Relaxed surfaces of HfTi2C (Cmmm)

Miller indices refer to the conventional cell with roughly a = 4.6 Å, b = 8.8 Å, c = 3.1 Å. A slab's termination, or an adsorbate's site, needn't be the most stable one. Unless it was free, the lattice is the bulk crystal's, which may come from another functional.

A (130) slab (8 C, 8 Hf and 16 Ti atoms), relaxed in RPBE:
32
Lattice="3.1212 0 0 0 16.5457 0 0 0 24.9686" pbc="T T F"
Ti 1.561 1.009 8.676
Ti 1.561 14.695 8.716
Ti 1.561 6.588 8.767
Ti 1.561 9.362 8.874
Hf 0 3.866 8.984
Hf 0 12.046 9.043
C 0 1.727 9.758
C 0 5.922 9.972
C 0 14.134 9.974
Hf 0 16.224 11.008
Hf 0 7.947 11.137
Ti 1.561 2.343 11.198
Ti 1.561 5.206 11.211
Ti 1.561 13.458 11.235
Ti 1.561 10.637 11.355
C 0 1.563 12.475
C 0 9.855 12.494
Ti 1.561 0.781 13.614
Ti 1.561 14.506 13.734
Hf 0 3.471 13.832
Ti 1.561 6.212 13.758
Ti 1.561 9.075 13.771
Hf 0 11.74 13.96
C 0 5.496 14.997
C 0 13.829 14.994
C 0 9.691 15.211
Hf 0 15.918 15.926
Hf 0 7.552 15.985
Ti 1.561 2.056 16.095
Ti 1.561 4.83 16.202
Ti 1.561 10.409 16.293
Ti 1.561 13.268 16.253

A (130) slab with H added as an adsorbate (16 C, 1 H, 16 Hf and 32 Ti atoms), relaxed in RPBE with the first 34 atoms held:
65
Lattice="6.2424 0 0 0 16.5457 0 0 0 24.9686" pbc="T T F"
Ti 1.561 1.009 7.426
Ti 4.682 1.009 7.426
Ti 1.561 6.588 7.517
Ti 4.682 6.588 7.517
Ti 1.561 14.695 7.466
Ti 4.682 14.695 7.466
Ti 1.561 9.362 7.624
Ti 4.682 9.362 7.624
Hf 0 3.866 7.734
Hf 3.121 3.866 7.734
Hf 0 12.046 7.793
Hf 3.121 12.046 7.793
C 0 1.727 8.508
C 3.121 1.727 8.508
C 0 5.922 8.722
C 3.121 5.922 8.722
C 0 14.134 8.724
C 3.121 14.134 8.724
Hf 0 16.224 9.758
Hf 3.121 16.224 9.758
Ti 1.561 2.343 9.948
Ti 4.682 2.343 9.948
Hf 0 7.947 9.887
Hf 3.121 7.947 9.887
Ti 1.561 5.206 9.961
Ti 4.682 5.206 9.961
Ti 1.561 13.458 9.985
Ti 4.682 13.458 9.985
Ti 1.561 10.637 10.105
Ti 4.682 10.637 10.105
C 0 1.563 11.225
C 3.121 1.563 11.225
C 0 9.855 11.244
C 3.121 9.855 11.244
Ti 1.557 0.782 12.364
Ti 4.686 0.782 12.363
Ti 1.56 6.207 12.51
Ti 4.682 6.208 12.51
Ti 1.56 9.074 12.521
Ti 4.682 9.073 12.521
Ti 1.558 14.507 12.485
Ti 4.686 14.506 12.484
Hf 0 3.476 12.564
Hf 3.121 3.465 12.583
Hf 0 11.737 12.712
Hf 3.121 11.739 12.713
C 0 5.492 13.749
C 0 13.83 13.748
C 3.122 13.833 13.748
C 3.121 5.49 13.751
C 0 9.687 13.964
C 3.121 9.688 13.963
Hf 3.122 15.935 14.642
Hf 0 7.545 14.736
Hf 3.121 7.549 14.734
Hf 0.001 15.947 14.688
Ti 1.516 2.04 14.866
Ti 4.731 2.041 14.865
Ti 1.561 4.808 14.945
Ti 4.68 4.809 14.945
Ti 1.56 10.408 15.044
Ti 4.681 10.407 15.044
Ti 1.558 13.271 15.001
Ti 4.686 13.27 15.001
H 0.002 1.211 15.843

A (130) slab with H added as an adsorbate (16 C, 1 H, 16 Hf and 32 Ti atoms), relaxed in RPBE with the first 34 atoms held:
65
Lattice="6.2424 0 0 0 16.5457 0 0 0 24.9686" pbc="T T F"
Ti 1.561 1.009 7.426
Ti 4.682 1.009 7.426
Ti 1.561 6.588 7.517
Ti 4.682 6.588 7.517
Ti 1.561 14.695 7.466
Ti 4.682 14.695 7.466
Ti 1.561 9.362 7.624
Ti 4.682 9.362 7.624
Hf 0 3.866 7.734
Hf 3.121 3.866 7.734
Hf 0 12.046 7.793
Hf 3.121 12.046 7.793
C 0 1.727 8.508
C 3.121 1.727 8.508
C 0 5.922 8.722
C 3.121 5.922 8.722
C 0 14.134 8.724
C 3.121 14.134 8.724
Hf 0 16.224 9.758
Hf 3.121 16.224 9.758
Ti 1.561 2.343 9.948
Ti 4.682 2.343 9.948
Hf 0 7.947 9.887
Hf 3.121 7.947 9.887
Ti 1.561 5.206 9.961
Ti 4.682 5.206 9.961
Ti 1.561 13.458 9.985
Ti 4.682 13.458 9.985
Ti 1.561 10.637 10.105
Ti 4.682 10.637 10.105
C 0 1.563 11.225
C 3.121 1.563 11.225
C 0 9.855 11.244
C 3.121 9.855 11.244
Ti 1.561 0.779 12.364
Ti 4.682 0.789 12.365
Ti 1.561 6.208 12.506
Ti 4.682 6.208 12.506
Ti 1.561 9.068 12.519
Ti 4.682 9.07 12.521
Ti 1.561 14.499 12.494
Ti 4.682 14.516 12.501
Hf 0.001 3.471 12.579
Hf 3.121 3.471 12.579
Hf 0.005 11.735 12.722
Hf 3.116 11.735 12.722
C 3.122 5.492 13.741
C 6.242 5.492 13.741
C 3.126 13.825 13.765
C 6.237 13.825 13.765
C 3.124 9.676 13.959
C 6.24 9.676 13.959
Hf 0 7.54 14.736
Hf 3.121 7.54 14.736
Hf 0.011 15.916 14.682
Hf 3.11 15.916 14.682
Ti 1.561 2.074 14.82
Ti 4.682 2.056 14.855
Ti 1.561 4.83 14.952
Ti 4.682 4.828 14.951
Ti 1.561 10.374 15.048
Ti 4.682 10.395 15.043
Ti 1.561 13.239 14.998
Ti 4.682 13.242 15.002
H 1.561 15.043 15.871

A (130) slab with H added as an adsorbate (16 C, 1 H, 16 Hf and 32 Ti atoms), relaxed in RPBE with the first 34 atoms held:
65
Lattice="6.2424 0 0 0 16.5457 0 0 0 24.9686" pbc="T T F"
Ti 1.561 1.009 7.426
Ti 4.682 1.009 7.426
Ti 1.561 6.588 7.517
Ti 4.682 6.588 7.517
Ti 1.561 14.695 7.466
Ti 4.682 14.695 7.466
Ti 1.561 9.362 7.624
Ti 4.682 9.362 7.624
Hf 0 3.866 7.734
Hf 3.121 3.866 7.734
Hf 0 12.046 7.793
Hf 3.121 12.046 7.793
C 0 1.727 8.508
C 3.121 1.727 8.508
C 0 5.922 8.722
C 3.121 5.922 8.722
C 0 14.134 8.724
C 3.121 14.134 8.724
Hf 0 16.224 9.758
Hf 3.121 16.224 9.758
Ti 1.561 2.343 9.948
Ti 4.682 2.343 9.948
Hf 0 7.947 9.887
Hf 3.121 7.947 9.887
Ti 1.561 5.206 9.961
Ti 4.682 5.206 9.961
Ti 1.561 13.458 9.985
Ti 4.682 13.458 9.985
Ti 1.561 10.637 10.105
Ti 4.682 10.637 10.105
C 0 1.563 11.225
C 3.121 1.563 11.225
C 0 9.855 11.244
C 3.121 9.855 11.244
Ti 1.559 0.786 12.364
Ti 4.683 0.786 12.364
Ti 1.563 6.209 12.51
Ti 4.68 6.209 12.51
Ti 1.562 9.074 12.521
Ti 4.681 9.074 12.521
Ti 1.582 14.509 12.49
Ti 4.66 14.509 12.49
Hf 0 3.474 12.577
Hf 3.121 3.466 12.592
Hf 0 11.732 12.706
Hf 3.121 11.742 12.721
C 0 5.497 13.742
C 0 13.818 13.66
C 3.121 5.494 13.754
C 3.121 13.821 13.794
C 0 9.681 13.957
C 3.121 9.692 13.97
Hf 3.121 15.947 14.639
Hf 0 7.548 14.737
Hf 3.121 7.55 14.738
Hf 0 15.85 14.728
Ti 1.539 2.053 14.844
Ti 4.703 2.053 14.844
Ti 1.553 4.829 14.954
Ti 4.69 4.829 14.954
Ti 1.552 10.409 15.039
Ti 4.69 10.409 15.039
Ti 1.497 13.284 15.013
Ti 4.745 13.284 15.013
H 0 14.215 16.094

A (130) slab (12 C, 12 Hf and 24 Ti atoms), relaxed in r2SCAN:
48
Lattice="3.0888 0 0 0 16.389 0 0 0 29.8048" pbc="T T F"
Ti 1.544 0.991 8.687
Ti 1.544 6.544 8.741
Ti 1.544 14.588 8.736
Ti 1.544 9.256 8.815
Hf 0 3.816 8.969
Hf 0 11.936 9.048
C 0 1.699 9.765
C 0 5.863 9.928
C 0 14.023 9.97
Hf 0 16.081 11.049
Hf 0 7.868 11.101
Ti 1.544 2.329 11.187
Ti 1.544 5.163 11.174
Ti 1.544 10.518 11.234
Ti 1.544 13.328 11.228
C 0 1.57 12.488
C 0 9.756 12.454
Ti 1.544 0.786 13.595
Ti 1.544 8.997 13.618
Hf 0 3.529 13.683
Ti 1.544 6.216 13.692
Hf 0 11.709 13.695
Ti 1.544 14.404 13.722
C 0 5.473 14.893
C 0 13.654 14.912
Ti 1.544 4.723 16.083
Hf 0 7.418 16.11
Ti 1.544 12.911 16.113
Hf 0 15.598 16.121
Ti 1.544 1.953 16.21
Ti 1.544 10.131 16.187
C 0 1.168 17.317
C 0 9.372 17.35
Ti 1.544 0.409 18.618
Ti 1.544 5.799 18.577
Ti 1.544 8.61 18.571
Ti 1.544 13.965 18.631
Hf 0 11.259 18.704
Hf 0 3.046 18.755
C 0 5.104 19.835
C 0 13.264 19.877
C 0 1.039 20.039
Hf 0 7.192 20.756
Hf 0 15.312 20.836
Ti 1.544 9.872 20.99
Ti 1.544 1.748 21.118
Ti 1.544 4.54 21.069
Ti 1.544 12.584 21.063

A (150) slab (14 C, 14 Hf and 28 Ti atoms), relaxed in r2SCAN:
56
Lattice="3.0888 0 0 0 24.6934 0 0 0 26.4636" pbc="T T F"
Ti 1.544 7.47 8.082
Ti 1.544 19.673 8.194
Hf 0 4.408 8.491
Hf 0 16.668 8.635
Ti 1.544 1.524 8.693
Ti 1.544 13.998 8.888
C 0 6.602 9.064
C 0 18.869 9.211
Ti 1.544 11.09 9.399
Ti 1.544 23.327 9.361
C 0 2.447 9.578
Hf 0 8.586 10.284
Hf 0 20.892 10.364
Ti 1.544 6.035 10.459
Ti 1.544 18.339 10.614
C 0 10.813 10.726
C 0 23.135 10.716
Ti 1.544 3.305 10.901
Ti 1.544 15.656 11.039
Hf 0 0.678 11.198
Hf 0 13.013 11.36
Ti 1.544 10.384 12.116
Ti 1.544 22.753 12.112
C 0 2.77 12.299
C 0 15.119 12.379
Ti 1.544 7.625 12.82
Ti 1.544 20.018 12.944
Hf 0 4.915 13.193
Hf 0 17.279 13.27
Ti 1.544 2.176 13.519
Ti 1.544 14.569 13.644
C 0 7.074 14.085
C 0 19.423 14.165
Ti 1.544 11.81 14.348
Ti 1.544 24.133 14.352
Hf 0 9.18 15.104
Hf 0 21.515 15.266
Ti 1.544 6.538 15.425
Ti 1.544 18.889 15.563
C 0 11.38 15.738
C 0 23.752 15.748
Ti 1.544 3.854 15.849
Ti 1.544 16.159 16.005
Hf 0 1.301 16.1
Hf 0 13.607 16.18
C 0 19.746 16.886
Ti 1.544 11.104 17.065
Ti 1.544 23.56 17.103
C 0 3.324 17.253
C 0 15.591 17.399
Ti 1.544 8.196 17.576
Hf 0 5.525 17.828
Ti 1.544 20.669 17.771
Hf 0 17.785 17.973
Ti 1.544 2.52 18.27
Ti 1.544 14.723 18.382

A (010) slab (4 C, 4 Hf and 8 Ti atoms), relaxed in r2SCAN:
16
Lattice="3.0888 0 0 0 4.6177 0 0 0 30.9611" pbc="T T F"
Ti 1.544 0 7.59
C 0 0 8.858
Hf 0 2.309 9.077
Ti 1.544 0 10.33
Ti 1.544 2.309 11.881
Hf 0 0 13.319
C 0 2.309 13.298
Ti 1.544 2.309 14.713
Ti 1.544 0 16.248
Hf 0 2.309 17.642
C 0 0 17.663
Ti 1.544 0 19.08
Ti 1.544 2.309 20.631
Hf 0 0 21.884
C 0 2.309 22.103
Ti 1.544 2.309 23.372

A (100) slab (7 C, 7 Hf and 14 Ti atoms), relaxed in r2SCAN:
28
Lattice="3.0888 0 0 0 8.7575 0 0 0 28.853" pbc="T T F"
C 0 0 7.39
Ti 1.544 1.379 7.543
Ti 1.544 7.378 7.543
Hf 0 4.379 7.678
Hf 0 0 9.777
Ti 1.544 2.961 9.793
Ti 1.544 5.796 9.793
C 0 4.379 9.854
C 0 0 12.106
Ti 1.544 1.41 12.118
Hf 0 4.379 12.127
Ti 1.544 7.348 12.118
Hf 0 0 14.426
Ti 1.544 2.965 14.426
C 0 4.379 14.426
Ti 1.544 5.793 14.426
C 0 0 16.747
Ti 1.544 1.41 16.735
Hf 0 4.379 16.726
Ti 1.544 7.348 16.735
C 0 4.379 18.999
Hf 0 0 19.076
Ti 1.544 2.961 19.06
Ti 1.544 5.796 19.06
Hf 0 4.379 21.175
Ti 1.544 1.379 21.31
Ti 1.544 7.378 21.31
C 0 0 21.463
